Relaxed structures: Pmc21 AlGaN2(110) [wurtzite (10-10)] on R-3m RbNdO2(0001)

3 cells of AlGaN2(110) on 8 of RbNdO2(0001), with [1-10] along [1-100]; the film is strained by +0.3% and −4.8% in the plane and +1.5% along its normal. The learned potential PET-MAD placed the film on the substrate, for up to three pairs of terminations. DFT then relaxed up to 6 Å on each side of the interface, with the rest of the substrate held and the rest of the film rigid, and the same atoms of each slab alone.

The interface (42 Al, 42 Ga, 84 N, 24 Nd, 48 O and 24 Rb atoms), relaxed in r2SCAN+rVV10:
264
Lattice="-5.4508 -3.147 0 7.2678 -12.5882 0 0 0 53.76" pbc="T T F"
Rb 3.429 -12.706 7.114
Rb 1.612 -9.559 7.114
Rb -0.205 -6.412 7.114
Rb -2.022 -3.265 7.114
O 5.334 -13.702 8.907
O 3.517 -10.555 8.907
O 1.7 -7.408 8.907
O -0.117 -4.261 8.907
O 1.867 -13.606 9.101
O 0.05 -10.459 9.101
O -1.767 -7.312 9.101
O -3.584 -4.165 9.101
Nd 5.443 -11.54 10.054
Nd 3.626 -8.392 10.054
Nd 1.809 -5.245 10.054
Nd -0.008 -2.098 10.054
Nd 3.615 -14.693 10.315
Nd 1.798 -11.546 10.315
Nd -0.019 -8.399 10.315
Nd -1.836 -5.252 10.315
O 5.381 -9.48 11.399
O 3.564 -6.333 11.399
O 1.747 -3.186 11.399
O -0.07 -0.039 11.399
O 3.671 -12.563 11.493
O 1.855 -9.416 11.493
O 0.038 -6.269 11.493
O -1.779 -3.122 11.493
Rb 1.817 -13.637 13.464
Rb 0 -10.49 13.464
Rb 3.634 -10.49 13.464
Rb -1.817 -7.343 13.464
Rb 1.817 -7.343 13.464
Rb -3.634 -4.196 13.464
Rb 0 -4.196 13.464
Rb -1.817 -1.049 13.464
O 1.817 -11.539 15.53
O 5.451 -11.539 15.53
O 0 -8.392 15.53
O 3.634 -8.392 15.53
O -1.817 -5.245 15.53
O 1.817 -5.245 15.53
O -3.634 -2.098 15.53
O 0 -2.098 15.53
Nd 3.634 -12.588 16.724
Nd 1.817 -9.441 16.724
Nd 5.451 -9.441 16.724
Nd 0 -6.294 16.724
Nd 3.634 -6.294 16.724
Nd -1.817 -3.147 16.724
Nd 1.817 -3.147 16.724
Nd 0 0 16.724
O 1.817 -13.637 17.918
O 0 -10.49 17.918
O 3.634 -10.49 17.918
O -1.817 -7.343 17.918
O 1.817 -7.343 17.918
O -3.634 -4.196 17.918
O 0 -4.196 17.918
O -1.817 -1.049 17.918
Rb 1.817 -11.539 19.983
Rb 5.451 -11.539 19.983
Rb 0 -8.392 19.983
Rb 3.634 -8.392 19.983
Rb -1.817 -5.245 19.983
Rb 1.817 -5.245 19.983
Rb -3.634 -2.098 19.983
Rb 0 -2.098 19.983
O 3.589 -12.612 22.004
O 1.774 -9.472 22.004
O -0.042 -6.321 21.981
O -1.862 -3.168 21.982
O 0.056 -12.562 22.098
O -1.762 -9.408 22.079
O -3.577 -6.255 22.061
O -5.393 -3.115 22.08
Nd 5.459 -13.628 23.13
Nd 1.826 -7.342 23.139
Nd 0.015 -4.189 23.098
Nd 3.64 -10.489 23.169
Nd -1.828 -7.354 23.338
Nd -3.647 -4.201 23.337
Nd 1.804 -13.643 23.368
Nd -0.013 -10.5 23.364
O 5.39 -11.587 24.329
O 3.565 -8.423 24.318
O 1.744 -5.274 24.307
O -0.063 -2.146 24.318
O 1.911 -11.494 24.5
O 0.082 -8.318 24.474
O -1.712 -5.175 24.455
O -3.517 -2.06 24.479
Rb 0.115 -6.129 26.203
Rb -1.613 -3.094 26.196
Rb 3.832 -12.579 26.281
Rb 1.924 -9.323 26.27
N 2.905 -14.37 29.172
N 5.525 -12.778 29.178
N 0.483 -10.175 29.175
N 3.104 -8.582 29.186
N -1.936 -5.987 29.169
N 0.686 -4.396 29.173
Al 1.313 -11.715 29.417
Ga 4.042 -10.134 29.367
Al -1.108 -7.524 29.43
Ga 1.623 -5.941 29.397
Al -3.534 -3.319 29.424
Ga -0.807 -1.734 29.392
Ga 1.249 -14.703 30.012
Al 3.945 -13.139 30.044
Ga -1.169 -10.514 30.02
Al 1.525 -8.947 30.048
Ga -3.594 -6.318 30.008
Al -0.898 -4.752 30.033
N 3.002 -11.542 30.087
N 0.581 -7.349 30.096
N -1.841 -3.153 30.086
N 0.296 -13.04 30.153
N -2.122 -8.85 30.162
N -4.546 -4.651 30.153
N 1.533 -15.168 31.948
N 4.169 -13.567 31.915
N 1.746 -9.371 31.919
N -3.312 -6.775 31.948
N -0.678 -5.173 31.912
Al 0.005 -12.591 31.986
N -0.889 -10.971 31.954
Ga 2.727 -11.014 31.976
Al -2.418 -8.394 31.992
Ga 0.303 -6.816 31.981
Al -4.84 -4.199 31.987
Ga -2.118 -2.623 31.977
Al 2.584 -13.92 32.852
N 1.633 -12.321 32.85
Ga 5.323 -12.341 32.861
N 4.374 -10.662 32.899
Al 0.162 -9.724 32.854
N -0.79 -8.124 32.852
Ga 2.901 -8.145 32.862
N 1.951 -6.465 32.9
Al -2.261 -5.527 32.851
N -3.213 -3.928 32.85
Ga 0.478 -3.949 32.86
N -0.471 -2.269 32.898
N 2.813 -14.358 34.675
N 5.609 -12.808 34.726
Ga 1.373 -11.816 34.694
N 0.39 -10.162 34.675
Al 4.093 -10.234 34.71
N 3.186 -8.612 34.726
Ga -1.049 -7.62 34.694
N -2.032 -5.966 34.675
Al 1.671 -6.038 34.71
N 0.763 -4.416 34.726
Ga -3.472 -3.424 34.694
Al -0.752 -1.842 34.71
Al 1.221 -14.698 35.62
Ga 3.945 -13.121 35.639
Al -1.201 -10.502 35.62
N 5.715 -9.96 35.605
Ga 1.522 -8.925 35.639
Al -3.624 -6.306 35.62
N 3.293 -5.764 35.605
Ga -0.9 -4.729 35.639
N 0.87 -1.568 35.605
N 3.006 -11.438 35.657
N 0.583 -7.242 35.657
N -1.84 -3.046 35.657
N 6.899 -11.999 37.434
N 4.476 -7.803 37.434
N 2.054 -3.607 37.434
N 4.244 -13.596 37.486
Al 2.728 -11.022 37.47
Ga 5.459 -9.457 37.453
N 1.821 -9.4 37.486
Al 0.306 -6.826 37.47
Ga 3.036 -5.261 37.453
N -0.602 -5.204 37.486
Al -2.117 -2.63 37.47
Ga 0.614 -1.065 37.453
Ga 2.58 -13.909 38.398
Al 5.307 -12.34 38.38
N 1.641 -12.227 38.416
N 4.35 -10.748 38.365
Ga 0.157 -9.713 38.398
Al 2.884 -8.143 38.38
N -0.782 -8.031 38.416
N 1.928 -6.552 38.365
Ga -2.265 -5.517 38.398
Al 0.462 -3.948 38.38
N -3.205 -3.835 38.416
N -0.495 -2.356 38.365
N 2.879 -14.384 40.245
N 5.534 -12.787 40.194
Al 1.363 -11.81 40.229
N 0.456 -10.188 40.245
Ga 4.094 -10.245 40.213
N 3.111 -8.591 40.194
Al -1.059 -7.614 40.229
N -1.967 -5.992 40.245
Ga 1.672 -6.049 40.213
N 0.689 -4.395 40.194
Al -3.482 -3.418 40.229
Ga -0.751 -1.853 40.213
Al 3.942 -13.128 41.139
N 2.985 -11.536 41.124
Al 1.519 -8.932 41.139
N 0.563 -7.34 41.124
Al -0.903 -4.736 41.139
N -1.86 -3.144 41.124
N 0.276 -13.015 41.176
Ga 6.665 -11.55 41.158
N -2.147 -8.819 41.176
Ga 4.243 -7.354 41.158
N -4.57 -4.623 41.176
Ga 1.82 -3.158 41.158
N 1.526 -15.175 42.998
N 4.17 -13.58 42.954
N -0.897 -10.978 42.998
Ga 2.731 -11.045 42.984
Al 5.46 -9.458 42.995
N 1.747 -9.384 42.954
N -3.32 -6.782 42.998
Ga 0.309 -6.848 42.984
Al 3.037 -5.262 42.995
N -0.676 -5.188 42.954
Ga -2.114 -2.652 42.984
Al 0.614 -1.066 42.995
Al 2.57 -13.904 43.86
N 1.618 -12.316 43.89
Ga 5.3 -12.324 43.862
N 4.364 -10.654 43.933
Al 0.147 -9.708 43.86
N -0.804 -8.12 43.89
Ga 2.878 -8.128 43.862
N 1.942 -6.458 43.933
Al -2.276 -5.512 43.86
N -3.227 -3.924 43.89
Ga 0.455 -3.932 43.862
N -0.481 -2.262 43.933
N 2.819 -14.385 45.699
N 0.396 -10.188 45.699
N -2.027 -5.992 45.699
N 5.622 -12.824 45.754
Ga 1.363 -11.843 45.815
Al 4.108 -10.244 45.812
N 3.199 -8.628 45.754
Ga -1.059 -7.647 45.815
Al 1.685 -6.048 45.812
N 0.777 -4.432 45.754
Ga -3.482 -3.451 45.815
Al -0.737 -1.852 45.812
Ga 3.877 -13.004 46.417
Al 6.604 -11.444 46.415
Ga 1.454 -8.808 46.417
Al 4.182 -7.248 46.415
Ga -0.968 -4.612 46.417
Al 1.759 -3.052 46.415
N 3.003 -11.438 46.655
N 5.702 -9.954 46.66
N 0.58 -7.242 46.655
N 3.279 -5.758 46.66
N -1.842 -3.046 46.655
N 0.856 -1.562 46.66

The strained slab of Pmc21 AlGaN2(110) [wurtzite (10-10)] alone (42 Al, 42 Ga and 84 N atoms), relaxed in r2SCAN+rVV10:
168
Lattice="-5.4508 -3.147 0 7.2678 -12.5882 0 0 0 30.72" pbc="T T F"
N 2.908 -14.393 6.618
N 5.544 -12.793 6.63
N 0.485 -10.197 6.618
N 3.121 -8.597 6.63
N -1.937 -6.001 6.618
N 0.699 -4.401 6.63
Ga 4.039 -10.14 6.846
Ga 1.617 -5.944 6.846
Ga -0.806 -1.748 6.846
Al 1.325 -11.724 6.864
Al -1.098 -7.528 6.864
Al -3.52 -3.332 6.864
Ga 1.261 -14.723 7.462
Al 3.954 -13.157 7.462
N 3.014 -11.56 7.527
Ga -1.162 -10.527 7.462
Al 1.531 -8.96 7.462
N 0.591 -7.364 7.527
Ga -3.584 -6.331 7.462
Al -0.892 -4.764 7.462
N -1.832 -3.168 7.527
N 0.308 -13.058 7.587
N -2.115 -8.862 7.587
N -4.537 -4.666 7.587
N 4.178 -13.583 9.348
N 1.755 -9.386 9.348
N -0.667 -5.191 9.348
N 1.543 -15.184 9.395
Al 0.016 -12.607 9.424
N -0.879 -10.988 9.395
Ga 2.736 -11.029 9.414
Al -2.407 -8.411 9.424
N -3.302 -6.792 9.395
Ga 0.314 -6.833 9.414
Al -4.83 -4.215 9.424
Ga -2.109 -2.637 9.414
Al 2.596 -13.935 10.286
Ga 5.331 -12.359 10.295
N 1.643 -12.336 10.285
N 4.384 -10.678 10.333
Al 0.174 -9.739 10.286
Ga 2.908 -8.163 10.295
N -0.78 -8.14 10.285
N 1.961 -6.482 10.333
Al -2.249 -5.543 10.286
Ga 0.485 -3.966 10.295
N -3.202 -3.944 10.285
N -0.461 -2.285 10.333
N 2.825 -14.374 12.109
Ga 1.385 -11.832 12.128
N 0.402 -10.178 12.109
Al 4.105 -10.25 12.145
Ga -1.038 -7.636 12.128
Al 1.682 -6.054 12.145
N -2.02 -5.982 12.109
Ga -3.46 -3.44 12.128
Al -0.74 -1.858 12.145
N 5.62 -12.824 12.161
N 3.198 -8.628 12.161
N 0.775 -4.432 12.161
N 5.727 -9.976 13.04
N 3.304 -5.78 13.04
N 0.882 -1.584 13.04
Al 1.233 -14.714 13.055
Ga 3.956 -13.137 13.073
N 3.017 -11.454 13.091
Al -1.19 -10.518 13.055
Ga 1.534 -8.941 13.073
N 0.595 -7.258 13.091
Al -3.612 -6.322 13.055
Ga -0.889 -4.745 13.073
N -1.828 -3.062 13.091
N 4.255 -13.612 14.92
Ga 0.02 -12.62 14.888
N 6.91 -12.015 14.869
Al 2.74 -11.038 14.904
N 1.833 -9.416 14.92
Ga -2.403 -8.424 14.888
N 4.488 -7.819 14.869
Al 0.317 -6.842 14.904
N -0.59 -5.22 14.92
Ga -4.825 -4.228 14.888
N 2.065 -3.623 14.869
Al -2.105 -2.646 14.904
Ga 2.591 -13.925 15.833
Al 5.319 -12.355 15.814
N 4.362 -10.764 15.799
Ga 0.169 -9.729 15.833
Al 2.896 -8.159 15.814
N 1.939 -6.568 15.799
Ga -2.254 -5.532 15.833
Al 0.474 -3.963 15.814
N -0.483 -2.372 15.799
N 1.652 -12.242 15.851
N -0.77 -8.046 15.851
N -3.193 -3.85 15.851
N 5.545 -12.803 17.628
Ga 4.106 -10.261 17.647
N 3.123 -8.607 17.628
Ga 1.683 -6.065 17.647
N 0.7 -4.411 17.628
Ga -0.739 -1.869 17.647
N 2.89 -14.4 17.68
Al 1.375 -11.826 17.664
N 0.468 -10.204 17.68
Al -1.048 -7.63 17.664
N -1.955 -6.008 17.68
Al -3.47 -3.434 17.664
Al 3.954 -13.143 18.574
N 0.287 -13.03 18.61
N 2.997 -11.552 18.559
Ga 6.677 -11.566 18.592
Al 1.531 -8.947 18.574
N -2.135 -8.834 18.61
N 0.575 -7.356 18.559
Ga 4.255 -7.37 18.592
Al -0.891 -4.751 18.574
N -4.558 -4.638 18.61
N -1.848 -3.16 18.559
Ga 1.832 -3.174 18.592
N 1.537 -15.19 20.433
N 4.181 -13.596 20.389
Al 0.02 -12.621 20.43
Ga 2.743 -11.06 20.419
N -0.885 -10.994 20.433
N 1.759 -9.4 20.389
Al -2.402 -8.425 20.43
Ga 0.321 -6.864 20.419
N -3.308 -6.798 20.433
N -0.664 -5.204 20.389
Al -4.825 -4.229 20.43
Ga -2.102 -2.668 20.419
Al 2.581 -13.919 21.295
N 1.63 -12.332 21.325
Ga 5.312 -12.34 21.297
Al 0.159 -9.723 21.295
N -0.792 -8.136 21.325
Ga 2.89 -8.144 21.297
Al -2.264 -5.527 21.295
N -3.215 -3.94 21.325
Ga 0.467 -3.948 21.297
N 4.376 -10.67 21.368
N 1.953 -6.474 21.368
N -0.469 -2.278 21.368
N 2.83 -14.4 23.133
N 0.408 -10.204 23.133
N -2.015 -6.008 23.133
N 5.633 -12.84 23.189
Ga 1.375 -11.858 23.25
Al 4.12 -10.259 23.247
N 3.211 -8.643 23.189
Ga -1.047 -7.663 23.25
Al 1.697 -6.063 23.247
N 0.788 -4.447 23.189
Ga -3.47 -3.466 23.25
Al -0.726 -1.867 23.247
Al 6.616 -11.46 23.85
Al 4.193 -7.264 23.85
Al 1.771 -3.068 23.85
Ga 3.889 -13.019 23.851
Ga 1.466 -8.823 23.851
Ga -0.957 -4.627 23.851
N 3.015 -11.454 24.089
N 5.713 -9.97 24.095
N 0.592 -7.258 24.089
N 3.291 -5.774 24.095
N -1.831 -3.062 24.089
N 0.868 -1.578 24.095
